Relaxed point defects in Y2W2O9 (P21/c)

Each is one defect in a periodic cell, named by the atoms that it adds and removes. Nearby atoms may have rearranged, and its site needn't be the most stable one. Unless it was free, the lattice is the bulk crystal's, which may come from another functional.

Y in place of one O atom (O71W16Y17, charge -1), loosely relaxed in r2SCAN:
104
Lattice="-4.7046 0 -8.6834 7.5366 -9.6274 0.0031 -7.5366 -9.6274 -0.0031" pbc="T T T"
W -5.411 -17.071 -8.306
O -10.239 -10.844 -8.292
W -5.413 -7.412 -8.328
O -5.525 -1.889 -8.174
Y -6.425 -13.981 -8.095
O -5.581 -11.629 -8.12
O -2.843 -10.753 -8.063
Y -6.413 -4.247 -8.103
O -1.272 -8.546 -7.825
O -4.565 -5.749 -7.766
O -4.578 -15.444 -7.719
O -1.921 -15.383 -7.461
O -3.295 -13.134 -7.502
O -6.874 -6.363 -7.456
O -3.332 -3.482 -7.532
Y -7.098 -10.083 -7.385
O 0.539 -6.503 -7.403
O -8.077 -12.475 -7.284
O -0.533 -12.375 -7.273
Y 0.383 -10.136 -7.312
O -1.887 -5.674 -7.279
Y -10.536 -9.072 -7.118
O -5.174 -8.743 -7.09
O 2.325 -8.72 -6.874
W -1.104 -7.228 -6.608
W -8.503 -7.054 -6.614
W -2.156 -2.515 -6.476
W -2.159 -12.099 -6.406
O -5.587 -13.583 -5.971
O -8.959 -10.437 -5.973
O -5.55 -3.861 -6
O -1.441 -10.516 -5.71
O -2.729 -7.56 -5.727
Y -3.655 -5.383 -5.686
O -2.8 -17.174 -5.608
Y -3.619 -15.076 -5.616
O -3.84 -11.387 -5.566
O -3.802 -1.572 -5.645
O -7.482 -8.363 -5.545
O 0.012 -8.305 -5.483
O -6.196 -10.655 -5.344
O -1.991 -13.386 -5.172
O 1.277 -10.586 -5.229
O -2.024 -3.706 -5.151
Y -4.317 -9.165 -5.016
O -0.474 -15.519 -4.882
O -5.235 -6.77 -4.931
O -0.508 -5.911 -4.934
O 2.252 -6.77 -4.789
W -5.421 -12.315 -4.711
W 2.135 -12.235 -4.697
Y 2.958 -9.052 -4.633
W -6.829 -7.023 -4.049
Y -7.904 -10.088 -3.89
W 0.642 -6.929 -3.919
O 0.568 -12.559 -3.814
O -7.021 -12.509 -3.831
O -4.238 -13.337 -3.719
Y -0.433 -10.076 -3.735
O -4.208 -3.61 -3.721
O -2.701 -15.531 -3.47
O -6 -8.706 -3.46
O -2.77 -5.884 -3.534
O 1.398 -8.593 -3.214
O -0.876 -17.595 -3.13
O -4.709 -10.971 -3.146
O 2.764 -10.907 -3.127
O -0.902 -7.879 -3.108
Y -1.128 -4.247 -3.05
Y -1.014 -13.946 -3.029
O -1.961 -11.738 -2.992
O -3.239 -8.754 -3.034
O -2.003 -1.997 -2.991
O 4.196 -8.766 -2.838
O 0.926 -15.472 -2.67
O 0.857 -5.652 -2.686
W -2.574 -7.154 -2.279
W -2.501 -16.822 -2.249
W -3.54 -12.05 -2.072
W 3.96 -11.951 -2.053
O -7.067 -10.572 -1.772
O 0.451 -10.549 -1.634
Y -5.01 -9.156 -1.59
O -2.802 -13.596 -1.366
O -4.185 -6.926 -1.416
O -2.824 -3.884 -1.38
O -5.254 -12.794 -1.281
O 3.415 -6.849 -1.33
O -1.324 -15.804 -1.159
O 2.271 -12.712 -1.234
Y 2.477 -9.036 -1.202
O -1.418 -6.094 -1.238
O -0.081 -13.479 -0.985
O -0.119 -3.835 -1.033
O -3.338 -10.759 -0.843
O 4.125 -10.72 -0.771
Y 1.746 -14.914 -0.645
O 5.681 -8.531 -0.556
O -1.969 -8.437 -0.556
O 0.887 -7.621 -0.569
Y 1.816 -5.344 -0.598
W 0.681 -2.207 -0.521
W 0.695 -11.794 -0.367
O 1.045 -17.626 -0.332

Y in place of one O atom (O71W16Y17, charge +2, atomic moments summing to 1 μB), loosely relaxed in r2SCAN:
104
Lattice="-4.7046 0 -8.6834 7.5366 -9.6274 0.0031 -7.5366 -9.6274 -0.0031" pbc="T T T"
W -5.324 -7.447 -8.408
W -5.418 -17.084 -8.296
O -10.274 -10.771 -8.318
O -5.53 -1.921 -8.158
Y -6.443 -13.973 -8.089
O -5.578 -11.608 -8.112
O -2.839 -10.745 -8.085
Y -6.436 -4.256 -8.138
O -1.27 -8.547 -7.824
O -4.6 -5.787 -7.771
O -4.577 -15.443 -7.723
O -1.847 -15.231 -7.48
O -3.325 -13.12 -7.488
O -6.93 -6.514 -7.489
O -3.306 -3.471 -7.548
Y -7.061 -10.112 -7.393
O 0.542 -6.508 -7.401
O -8.091 -12.399 -7.29
O -0.545 -12.378 -7.277
Y 0.368 -10.164 -7.312
O -1.885 -5.691 -7.283
Y -10.516 -9.036 -7.079
O -5.157 -8.673 -7.096
O 2.366 -8.731 -6.86
W -1.094 -7.245 -6.606
W -8.452 -6.793 -6.496
W -2.169 -2.492 -6.468
W -2.163 -12.104 -6.403
O -5.638 -13.55 -5.962
O -8.938 -10.379 -6.01
O -5.546 -3.864 -6.026
O -2.672 -17 -5.744
O -1.468 -10.51 -5.704
O -2.706 -7.561 -5.715
Y -3.635 -5.383 -5.682
O -3.764 -1.544 -5.664
Y -3.743 -14.96 -5.597
O -3.856 -11.391 -5.577
O -7.472 -8.262 -5.49
O 0.021 -8.31 -5.473
O -6.198 -10.607 -5.341
O -2.005 -13.391 -5.169
O 1.251 -10.637 -5.219
O -2.021 -3.697 -5.175
Y -4.247 -9.204 -5.029
O -5.22 -6.759 -4.921
O -0.487 -5.902 -4.918
O -0.499 -15.567 -4.789
O 2.274 -6.802 -4.783
W -5.454 -12.276 -4.704
W 2.08 -12.287 -4.683
Y 2.891 -9.118 -4.628
W -6.741 -7.088 -3.977
Y -7.963 -10.073 -3.903
W 0.66 -6.925 -3.911
O 0.574 -12.662 -3.797
O -7.045 -12.471 -3.829
O -4.267 -13.33 -3.732
Y -0.485 -10.036 -3.719
O -4.208 -3.635 -3.748
O -2.727 -15.575 -3.476
O -2.768 -5.893 -3.512
O -5.98 -8.726 -3.448
O -4.716 -10.964 -3.152
O 1.388 -8.61 -3.204
O -0.846 -17.604 -3.066
O 2.753 -10.939 -3.144
O -0.893 -7.853 -3.098
Y -1.102 -4.258 -3.067
Y -1.06 -13.982 -2.989
O -1.969 -11.757 -2.984
O -3.219 -8.769 -3.036
O -2.023 -2.021 -3.018
O 4.227 -8.788 -2.896
O 0.928 -15.459 -2.677
O 0.881 -5.663 -2.665
W -2.506 -16.853 -2.251
W -2.584 -7.17 -2.277
W -3.545 -12.051 -2.081
W 3.962 -11.992 -2.076
O -7.103 -10.58 -1.778
O 0.446 -10.566 -1.655
Y -5.015 -9.191 -1.574
O -2.874 -13.613 -1.352
O -4.174 -6.968 -1.389
O -2.831 -3.919 -1.402
O -5.29 -12.749 -1.29
O 3.437 -6.896 -1.324
O -1.344 -15.795 -1.176
O 2.259 -12.714 -1.238
Y 2.522 -9.107 -1.23
O -1.41 -6.124 -1.202
O -0.107 -13.471 -0.974
O -0.124 -3.829 -1.027
O -3.358 -10.754 -0.855
O 4.141 -10.757 -0.798
Y 1.727 -14.89 -0.64
O -1.919 -8.482 -0.58
O 0.915 -7.676 -0.621
Y 1.878 -5.287 -0.606
O 5.684 -8.545 -0.546
W 0.656 -2.191 -0.523
W 0.69 -11.79 -0.374
O 1.07 -17.629 -0.293

Y in place of one O atom (O71W16Y17, charge +4, atomic moments summing to 0.9 μB), loosely relaxed in r2SCAN:
104
Lattice="-4.7046 0 -8.6834 7.5366 -9.6274 0.0031 -7.5366 -9.6274 -0.0031" pbc="T T T"
W -5.313 -7.366 -8.489
W -5.464 -17.049 -8.326
O -10.25 -10.759 -8.316
O -5.501 -1.838 -8.163
Y -6.443 -13.925 -8.105
O -5.551 -11.652 -8.085
Y -6.375 -4.104 -8.12
O -2.837 -10.807 -8.046
O -8.701 -8.483 -7.862
O -4.57 -15.428 -7.778
O -1.28 -8.525 -7.839
O -4.653 -5.744 -7.771
O -7.21 -6.141 -7.642
O -3.304 -3.448 -7.552
O -3.177 -13.293 -7.483
Y -7.11 -10.14 -7.456
O 0.586 -6.541 -7.427
O -8.104 -12.359 -7.294
O -0.523 -12.353 -7.252
Y 0.307 -10.177 -7.301
O -1.863 -5.689 -7.303
O -5.263 -8.543 -7.119
Y -10.61 -9.122 -7.05
O 2.271 -8.658 -6.923
W -1.128 -7.25 -6.591
W -8.324 -7.071 -6.562
W -2.175 -2.468 -6.45
W -2.158 -12.108 -6.375
O -2.619 -16.717 -6.139
O -5.667 -13.535 -5.956
O -5.517 -3.844 -6
O -8.974 -10.38 -5.921
O -1.477 -10.508 -5.689
O -2.71 -7.564 -5.719
Y -3.645 -5.341 -5.689
O -3.81 -1.493 -5.699
O -3.86 -11.415 -5.619
Y -3.812 -14.879 -5.521
O -7.408 -8.288 -5.489
O 0.03 -8.299 -5.501
O -6.196 -10.581 -5.364
O 1.192 -10.643 -5.198
O -2.023 -3.672 -5.166
O -1.985 -13.401 -5.149
Y -4.315 -9.16 -5.029
O -0.445 -5.876 -4.968
O -0.354 -15.551 -4.914
O -5.186 -6.741 -4.877
O 2.305 -6.848 -4.786
W 2.065 -12.275 -4.654
W -5.473 -12.238 -4.712
Y 2.771 -9.156 -4.606
Y -7.926 -10.061 -3.86
W -6.715 -6.992 -3.918
W 0.664 -6.89 -3.919
O 0.594 -12.701 -3.764
O -7.048 -12.421 -3.816
O -4.281 -13.315 -3.748
Y -0.553 -9.975 -3.69
O -4.187 -3.589 -3.728
O -2.749 -5.835 -3.551
O -2.701 -15.591 -3.546
O -5.972 -8.667 -3.415
O -4.693 -10.931 -3.184
O 1.349 -8.589 -3.167
O -0.9 -7.776 -3.157
O -0.819 -17.535 -3.114
O 2.733 -10.908 -3.123
Y -1.095 -4.226 -3.061
Y -1.063 -13.976 -3.01
O -1.953 -11.754 -3.005
O 4.249 -8.768 -2.983
O -3.222 -8.698 -3.045
O -2.008 -1.98 -3.004
O 0.919 -5.627 -2.686
O 0.934 -15.372 -2.626
W -2.521 -16.854 -2.296
W -2.597 -7.098 -2.294
W -3.536 -12.039 -2.118
W 3.981 -11.968 -2.086
O -7.061 -10.515 -1.767
O 0.431 -10.542 -1.629
Y -4.933 -9.13 -1.501
O -2.881 -13.612 -1.379
O 3.46 -6.876 -1.36
O -4.191 -6.837 -1.41
O -2.833 -3.878 -1.386
O -5.273 -12.702 -1.301
O -1.375 -6.059 -1.26
O -1.323 -15.796 -1.204
O 2.251 -12.697 -1.244
Y 2.521 -9.112 -1.247
O -0.1 -13.467 -0.976
O -0.098 -3.778 -1.048
O -3.321 -10.749 -0.896
O 4.127 -10.729 -0.799
O -1.871 -8.394 -0.703
Y 1.742 -14.813 -0.644
O 5.672 -8.511 -0.614
O 0.942 -7.661 -0.606
Y 1.91 -5.216 -0.62
W 0.674 -2.151 -0.54
W 0.697 -11.786 -0.39
O 0.94 -17.594 -0.288

Y in place of one W atom (O72W15Y17, charge -3), loosely relaxed in r2SCAN:
104
Lattice="-4.7046 0 -8.6834 7.5366 -9.6274 0.0031 -7.5366 -9.6274 -0.0031" pbc="T T T"
W -5.348 -17.177 -8.414
W -5.415 -7.45 -8.404
Y -6.49 -4.294 -8.063
O -5.6 -1.999 -8.079
O -5.581 -11.596 -8.008
O -2.847 -10.752 -8.041
Y -6.4 -14.04 -7.935
O -10.404 -10.799 -7.93
O -1.267 -8.557 -7.924
O -8.81 -8.51 -7.948
O -4.533 -15.529 -7.831
O -4.593 -5.799 -7.764
O -6.948 -6.525 -7.556
O -3.317 -13.138 -7.456
O 0.612 -6.633 -7.537
O -1.834 -15.309 -7.387
O -1.811 -5.708 -7.374
O -3.324 -3.542 -7.408
O -0.57 -12.382 -7.285
Y -7.225 -10.182 -7.307
Y 0.336 -10.236 -7.32
O -8.1 -12.408 -7.139
O 2.36 -8.791 -7.118
O -5.199 -8.706 -7.147
W -8.675 -7.252 -6.681
W -1.088 -7.285 -6.675
W -2.203 -12.051 -6.342
W -2.18 -2.447 -6.336
O -5.533 -13.954 -5.971
O -5.622 -3.949 -5.922
O -2.709 -17.241 -5.802
O -2.694 -7.581 -5.804
Y -3.615 -5.379 -5.758
Y -3.67 -14.996 -5.735
O -9.048 -10.467 -5.68
O -1.279 -10.529 -5.715
O -7.482 -8.263 -5.637
O 0.066 -8.339 -5.598
O -3.676 -11.201 -5.546
O -3.892 -1.772 -5.47
O 1.332 -10.628 -5.263
O -6.28 -10.458 -5.347
O -0.458 -15.565 -5.058
O -1.995 -13.358 -5.139
O -0.406 -5.968 -5.075
O -2.083 -3.746 -5.095
Y -4.457 -9.165 -4.97
Y 3.162 -9.186 -4.929
O 2.351 -6.9 -4.918
O -5.242 -6.743 -4.945
Y -5.489 -12.35 -4.623
W 2.072 -12.314 -4.642
W 0.742 -6.954 -4.032
W -6.833 -6.947 -4.036
O 0.474 -12.508 -3.763
Y -7.838 -10.175 -3.753
Y -0.347 -10.092 -3.739
O -2.696 -15.575 -3.59
O -7.337 -12.332 -3.626
O -2.702 -5.891 -3.622
O -4.322 -3.681 -3.607
O -3.933 -13.314 -3.426
O -6.035 -8.588 -3.391
O 1.495 -8.646 -3.378
O -0.864 -17.51 -3.213
O -0.82 -7.857 -3.195
O 2.695 -10.924 -3.063
O -3.241 -8.7 -3.07
O -4.705 -10.827 -2.981
O 4.234 -8.767 -2.993
Y -1.1 -4.181 -2.965
O -2.146 -1.953 -2.95
Y -1.185 -13.866 -2.935
O 0.875 -15.315 -2.756
O -1.906 -11.609 -2.845
O 0.954 -5.664 -2.793
W -2.541 -7.139 -2.357
W -2.535 -16.829 -2.33
W -3.542 -12.033 -2.072
W 3.893 -11.973 -2.008
O 0.456 -10.512 -1.572
O -7.026 -10.473 -1.528
O -4.116 -6.818 -1.459
Y -4.956 -9.141 -1.406
Y 2.461 -9.074 -1.355
O 3.41 -6.859 -1.429
O -1.373 -15.767 -1.273
O -1.359 -6.087 -1.3
O -2.871 -3.903 -1.329
O -5.332 -12.703 -1.166
O 2.219 -12.711 -1.172
O -2.799 -13.473 -1.124
O -0.11 -13.455 -0.92
O -0.122 -3.833 -0.902
O 4.069 -10.698 -0.763
O 0.912 -17.388 -0.656
O -3.441 -10.739 -0.719
O -1.862 -8.457 -0.747
O 5.7 -8.529 -0.736
Y 1.765 -14.892 -0.638
O 0.892 -7.627 -0.627
Y 1.769 -5.268 -0.618
W 0.655 -11.778 -0.303
W 0.709 -2.157 -0.321

Y in place of one W atom (O72W15Y17, charge -2, atomic moments summing to 0.9 μB), loosely relaxed in r2SCAN:
104
Lattice="-4.7046 0 -8.6834 7.5366 -9.6274 0.0031 -7.5366 -9.6274 -0.0031" pbc="T T T"
W -5.355 -17.171 -8.415
W -5.406 -7.45 -8.41
Y -6.47 -4.304 -8.072
O -5.607 -1.997 -8.082
O -5.59 -11.595 -8.013
O -2.851 -10.764 -8.027
Y -6.401 -14.032 -7.923
O -10.406 -10.79 -7.932
O -1.269 -8.557 -7.927
O -8.806 -8.512 -7.948
O -4.541 -15.523 -7.831
O -4.594 -5.795 -7.768
O -6.948 -6.531 -7.558
O 0.61 -6.63 -7.542
O -1.842 -15.316 -7.389
O -3.341 -13.138 -7.431
O -1.815 -5.706 -7.378
O -3.329 -3.536 -7.406
O -0.58 -12.38 -7.278
Y -7.224 -10.173 -7.313
Y 0.336 -10.221 -7.317
O -8.104 -12.402 -7.154
O -5.191 -8.708 -7.155
O 2.354 -8.792 -7.125
W -1.091 -7.282 -6.68
W -8.668 -7.25 -6.684
W -2.193 -12.075 -6.355
W -2.181 -2.449 -6.334
O -5.539 -13.946 -5.956
O -5.622 -3.948 -5.921
O -2.698 -17.244 -5.8
O -2.695 -7.58 -5.806
Y -3.613 -5.376 -5.759
Y -3.671 -15.014 -5.744
O -9.032 -10.474 -5.675
O -1.325 -10.536 -5.688
O -7.471 -8.289 -5.636
O 0.058 -8.348 -5.605
O -3.701 -11.195 -5.537
O -3.89 -1.766 -5.468
O 1.319 -10.634 -5.269
O -6.251 -10.451 -5.347
O -0.449 -15.582 -5.072
O -2.001 -13.363 -5.133
O -0.41 -5.973 -5.083
O -2.077 -3.745 -5.095
Y -4.42 -9.127 -4.98
Y 3.159 -9.183 -4.936
O 2.345 -6.9 -4.929
O -5.232 -6.756 -4.945
Y -5.484 -12.351 -4.602
W 2.073 -12.316 -4.641
W -6.826 -6.956 -4.042
W 0.74 -6.953 -4.037
O 0.477 -12.507 -3.758
O -7.346 -12.313 -3.655
Y -7.876 -10.151 -3.737
Y -0.34 -10.085 -3.731
O -2.696 -15.566 -3.594
O -2.699 -5.892 -3.619
O -4.319 -3.678 -3.602
O -3.951 -13.336 -3.412
O -6.032 -8.606 -3.398
O 1.497 -8.644 -3.383
O -0.857 -17.506 -3.215
O -0.82 -7.857 -3.199
O 2.699 -10.925 -3.056
O -3.242 -8.708 -3.062
O -4.692 -10.853 -2.981
O 4.244 -8.767 -3
Y -1.11 -4.196 -2.96
Y -1.16 -13.877 -2.934
O -2.129 -1.962 -2.931
O 0.879 -15.317 -2.769
O -1.913 -11.616 -2.831
O 0.95 -5.655 -2.805
W -2.539 -7.143 -2.354
W -2.537 -16.827 -2.331
W -3.531 -12.002 -2.026
W 3.893 -11.976 -2.002
O 0.456 -10.508 -1.568
O -7.025 -10.475 -1.536
O -4.118 -6.825 -1.461
Y -4.974 -9.121 -1.402
Y 2.466 -9.074 -1.361
O 3.412 -6.856 -1.435
O -1.369 -15.766 -1.281
O -1.359 -6.08 -1.302
O -2.873 -3.907 -1.323
O -2.808 -13.5 -1.156
O -5.318 -12.692 -1.153
O 2.219 -12.715 -1.152
O -0.114 -13.451 -0.92
O -0.112 -3.825 -0.916
O 4.066 -10.703 -0.755
O -1.857 -8.454 -0.753
O 0.911 -17.374 -0.659
O -3.434 -10.725 -0.704
O 5.697 -8.525 -0.741
Y 1.759 -14.907 -0.649
O 0.896 -7.621 -0.636
Y 1.769 -5.266 -0.622
W 0.653 -11.775 -0.304
W 0.705 -2.149 -0.315

W in place of one O atom (O71W17Y16, charge +2), loosely relaxed in r2SCAN:
104
Lattice="-4.7046 0 -8.6834 7.5366 -9.6274 0.0031 -7.5366 -9.6274 -0.0031" pbc="T T T"
W -5.363 -7.466 -8.399
W -5.452 -17.099 -8.249
O -10.376 -10.63 -8.191
Y -6.398 -13.928 -8.086
O -5.603 -11.637 -8.119
Y -6.468 -4.315 -8.092
O -5.562 -1.939 -8.116
O -2.852 -10.742 -8.039
O -1.252 -8.525 -7.86
O -4.561 -15.453 -7.8
O -4.59 -5.784 -7.767
O -6.939 -6.536 -7.579
O -3.344 -13.121 -7.456
O -3.312 -3.457 -7.508
Y -7.115 -10.149 -7.395
O 0.632 -6.591 -7.417
O -1.902 -15.261 -7.298
O -0.578 -12.385 -7.265
Y 0.335 -10.202 -7.301
O -1.829 -5.707 -7.309
O -8.124 -12.3 -7.206
W -10.173 -8.836 -7.183
O -5.166 -8.709 -7.114
O 2.34 -8.729 -6.94
W -8.539 -7.207 -6.708
W -1.153 -7.276 -6.577
W -2.176 -12.083 -6.377
W -2.239 -2.46 -6.408
O -9.158 -10.261 -5.99
O -5.591 -3.915 -5.969
O -5.595 -13.595 -5.94
O -2.811 -17.254 -5.722
Y -3.601 -14.983 -5.696
O -1.475 -10.501 -5.688
O -2.733 -7.603 -5.737
Y -3.672 -5.376 -5.689
O -7.483 -8.343 -5.552
O -3.892 -11.386 -5.549
O 0.041 -8.329 -5.53
O -3.862 -1.707 -5.545
O -6.252 -10.65 -5.333
O 1.265 -10.643 -5.235
O -2.032 -3.699 -5.153
O -2.017 -13.338 -5.115
Y -4.358 -9.199 -4.995
O -0.468 -5.949 -4.985
O -0.424 -15.546 -4.948
O -5.223 -6.779 -4.934
O 2.299 -6.773 -4.875
W -5.445 -12.311 -4.684
W 2.072 -12.311 -4.655
Y 3.016 -9.189 -4.736
W -6.798 -6.974 -4.019
W 0.725 -6.939 -3.974
Y -7.919 -10.047 -3.867
O 0.527 -12.569 -3.75
O -7.042 -12.491 -3.808
O -4.274 -13.311 -3.655
Y -0.428 -10.06 -3.718
O -4.259 -3.665 -3.678
O -2.743 -5.893 -3.563
O -2.692 -15.567 -3.536
O -6.024 -8.679 -3.45
O 1.455 -8.607 -3.288
O -0.842 -17.546 -3.15
O -4.74 -10.944 -3.128
O 2.756 -10.928 -3.105
O -3.234 -8.753 -3.06
O -0.868 -7.87 -3.146
Y -1.044 -13.949 -2.978
Y -1.089 -4.269 -3.03
O -2.024 -2.016 -3.008
O -1.984 -11.715 -2.937
O 4.26 -8.775 -2.912
O 0.949 -15.436 -2.657
O 0.91 -5.67 -2.721
W -2.512 -16.831 -2.286
W -2.543 -7.167 -2.326
W -3.562 -12.032 -2.061
W 3.971 -11.974 -2.056
O -7.122 -10.552 -1.728
O 0.47 -10.52 -1.614
Y -4.985 -9.135 -1.583
O -4.131 -6.935 -1.401
O -2.854 -3.914 -1.367
O -2.865 -13.589 -1.319
Y 2.492 -9.089 -1.275
O 3.467 -6.858 -1.35
O -1.375 -6.111 -1.271
O -1.301 -15.82 -1.206
O -5.299 -12.694 -1.199
O 2.261 -12.68 -1.192
O -0.083 -13.463 -0.964
O -0.13 -3.797 -0.996
O -3.409 -10.733 -0.829
O 4.14 -10.726 -0.787
Y 1.853 -14.85 -0.571
O -1.882 -8.502 -0.642
O 5.747 -8.536 -0.613
O 0.916 -7.632 -0.622
Y 1.818 -5.291 -0.611
W 0.646 -2.149 -0.465
W 0.696 -11.776 -0.356
O 1.095 -17.657 -0.131

W in place of one O atom (O71W17Y16, charge +4), loosely relaxed in r2SCAN:
104
Lattice="-4.7046 0 -8.6834 7.5366 -9.6274 0.0031 -7.5366 -9.6274 -0.0031" pbc="T T T"
W -5.327 -7.433 -8.41
W -5.436 -17.069 -8.209
O -10.47 -10.644 -8.171
Y -6.392 -13.912 -8.095
O -5.59 -11.67 -8.12
Y -6.439 -4.258 -8.123
O -5.58 -1.961 -8.138
O -2.847 -10.748 -8.049
O -4.544 -15.429 -7.792
O -1.244 -8.529 -7.843
O -4.571 -5.778 -7.772
O -3.327 -13.142 -7.475
Y -7.032 -10.144 -7.48
O -6.936 -6.459 -7.496
O -3.313 -3.495 -7.548
O -1.914 -15.331 -7.359
O 0.674 -6.616 -7.377
O -0.582 -12.41 -7.271
Y 0.316 -10.227 -7.306
O -1.798 -5.728 -7.31
O -8.143 -12.202 -7.194
W -10.288 -8.91 -7.153
O -5.151 -8.664 -7.107
O 2.531 -8.727 -6.932
W -8.468 -7.02 -6.581
W -1.165 -7.292 -6.547
W -2.286 -2.469 -6.455
W -2.182 -12.111 -6.379
O -9.198 -10.133 -6.125
O -5.573 -3.887 -5.979
O -5.629 -13.598 -5.94
O -2.783 -17.191 -5.732
O -1.471 -10.528 -5.69
O -2.74 -7.614 -5.717
Y -3.684 -5.372 -5.669
Y -3.691 -14.982 -5.623
O -3.893 -11.408 -5.565
O -7.506 -8.356 -5.629
O 0.056 -8.343 -5.52
O -3.8 -1.666 -5.549
O -6.253 -10.64 -5.36
O 1.296 -10.639 -5.253
O -2.04 -3.708 -5.205
O -2.027 -13.385 -5.13
Y -4.327 -9.228 -5
O -0.481 -5.966 -4.964
O -0.489 -15.581 -4.933
O -5.265 -6.775 -4.948
O 2.287 -6.794 -4.845
W -5.463 -12.302 -4.699
Y 3.025 -9.149 -4.695
W 2.058 -12.299 -4.647
W -6.789 -7.016 -3.982
Y -7.913 -10.083 -3.871
W 0.706 -6.955 -3.938
O 0.52 -12.584 -3.761
O -7.056 -12.464 -3.813
O -4.293 -13.321 -3.674
Y -0.427 -10.062 -3.724
O -4.244 -3.656 -3.699
O -2.697 -15.591 -3.495
O -6.019 -8.686 -3.46
O -2.755 -5.906 -3.548
O 1.45 -8.614 -3.258
O -0.827 -17.572 -3.155
O -4.748 -10.945 -3.147
O 2.752 -10.929 -3.118
O -0.875 -7.878 -3.115
Y -1.095 -4.278 -3.082
Y -1.088 -13.93 -2.976
O -3.244 -8.753 -3.035
O -2.019 -2.011 -3.046
O -1.999 -11.725 -2.947
O 4.281 -8.793 -2.874
O 0.95 -15.437 -2.683
O 0.902 -5.675 -2.702
W -2.56 -7.171 -2.303
W -2.504 -16.852 -2.248
W -3.578 -12.03 -2.075
W 3.987 -11.977 -2.085
O -7.14 -10.523 -1.744
O 0.458 -10.526 -1.616
Y -4.98 -9.134 -1.546
O -4.143 -6.927 -1.385
O -2.854 -3.916 -1.396
O -2.893 -13.594 -1.32
Y 2.5 -9.119 -1.254
O 3.491 -6.874 -1.31
O -1.264 -15.852 -1.178
O -5.318 -12.673 -1.216
O 2.253 -12.678 -1.219
O -1.388 -6.128 -1.224
O -0.09 -13.472 -0.986
O -0.143 -3.802 -1.042
O -3.428 -10.734 -0.836
O 4.152 -10.746 -0.798
Y 1.825 -14.829 -0.63
O 5.803 -8.558 -0.558
O -1.928 -8.482 -0.565
O 0.917 -7.656 -0.63
Y 1.864 -5.277 -0.618
W 0.609 -2.161 -0.52
W 0.716 -11.783 -0.374
O 1.199 -17.595 -0.092

W in place of one O atom (O71W17Y16, charge +6), loosely relaxed in r2SCAN:
104
Lattice="-4.7046 0 -8.6834 7.5366 -9.6274 0.0031 -7.5366 -9.6274 -0.0031" pbc="T T T"
O -10.943 -8.138 -8.64
O -10.31 -10.609 -8.35
W -5.298 -7.361 -8.419
W -5.503 -17.046 -8.155
O -5.527 -1.875 -8.16
Y -6.383 -13.904 -8.112
O -5.538 -11.723 -8.124
O -2.846 -10.751 -8.099
Y -6.413 -4.179 -8.138
O -4.528 -15.485 -7.814
O -1.283 -8.517 -7.765
O -4.617 -5.711 -7.753
Y -6.889 -10.135 -7.578
O -3.317 -3.364 -7.573
O -3.271 -13.166 -7.527
O -7.036 -6.44 -7.502
O -8.061 -12.375 -7.359
O -0.555 -12.406 -7.273
Y 0.288 -10.229 -7.297
O 0.652 -6.643 -7.305
O -1.822 -5.709 -7.255
O -2.072 -15.431 -7.187
W -10.419 -9.073 -7.082
O -5.143 -8.576 -7.088
O 2.522 -8.71 -6.867
W -2.117 -2.384 -6.594
W -1.222 -7.275 -6.472
W -8.428 -6.986 -6.51
W -2.174 -12.151 -6.378
O -8.821 -10.177 -6.42
O -5.616 -13.629 -5.955
O -5.565 -3.773 -6.015
O -3.467 -1.042 -5.868
O -2.817 -17.464 -5.688
O -1.488 -10.545 -5.684
O -2.795 -7.572 -5.655
O -3.875 -11.448 -5.614
O -7.501 -8.333 -5.564
Y -3.706 -5.235 -5.63
Y -3.745 -14.994 -5.548
O -6.201 -10.646 -5.405
O 0.008 -8.332 -5.437
O 1.264 -10.701 -5.225
O -2.029 -3.508 -5.227
O -2.024 -13.424 -5.141
Y -4.266 -9.285 -5.043
O -0.578 -15.626 -4.872
O -5.343 -6.603 -4.945
O -0.507 -5.928 -4.912
O 2.264 -6.819 -4.798
W -5.459 -12.311 -4.73
W 1.906 -12.337 -4.551
Y 2.899 -9.124 -4.602
Y -7.911 -10.096 -3.951
O -7.05 -12.451 -3.85
W -6.771 -7.044 -3.948
W 0.68 -6.926 -3.879
O -4.22 -3.651 -3.789
O -4.281 -13.347 -3.715
O 0.458 -12.795 -3.703
Y -0.586 -9.96 -3.672
O -2.751 -15.694 -3.477
O -5.969 -8.688 -3.515
O -2.796 -5.871 -3.509
O -4.713 -10.96 -3.2
O 2.746 -10.992 -3.23
O 1.367 -8.591 -3.162
O -0.845 -17.627 -3.108
O -0.906 -7.801 -3.056
Y -1.09 -4.251 -3.124
O -1.986 -11.787 -2.977
O -3.21 -8.743 -3.044
O -2.005 -1.985 -3.049
Y -1.177 -14.044 -2.915
O 4.206 -8.857 -2.802
O 0.908 -5.64 -2.663
O 0.923 -15.531 -2.59
W -2.597 -7.137 -2.27
W -2.514 -16.947 -2.22
W -3.565 -12.053 -2.105
W 4.005 -11.979 -2.118
O -7.113 -10.516 -1.81
O 0.43 -10.566 -1.666
Y -4.984 -9.193 -1.616
O -2.854 -3.903 -1.417
O -2.92 -13.636 -1.339
O -5.309 -12.671 -1.264
O 2.253 -12.694 -1.287
O -4.181 -6.968 -1.338
Y 2.478 -9.108 -1.165
O 3.503 -6.906 -1.248
O -1.428 -6.089 -1.175
O -1.303 -15.89 -1.13
O -0.152 -3.759 -1.084
O -0.08 -13.516 -0.993
O -3.364 -10.731 -0.903
O 4.127 -10.765 -0.818
Y 1.851 -14.82 -0.596
O 0.935 -7.601 -0.611
Y 1.95 -5.247 -0.613
W 0.611 -2.15 -0.575
O 5.786 -8.591 -0.5
O -1.908 -8.443 -0.548
W 0.74 -11.812 -0.425
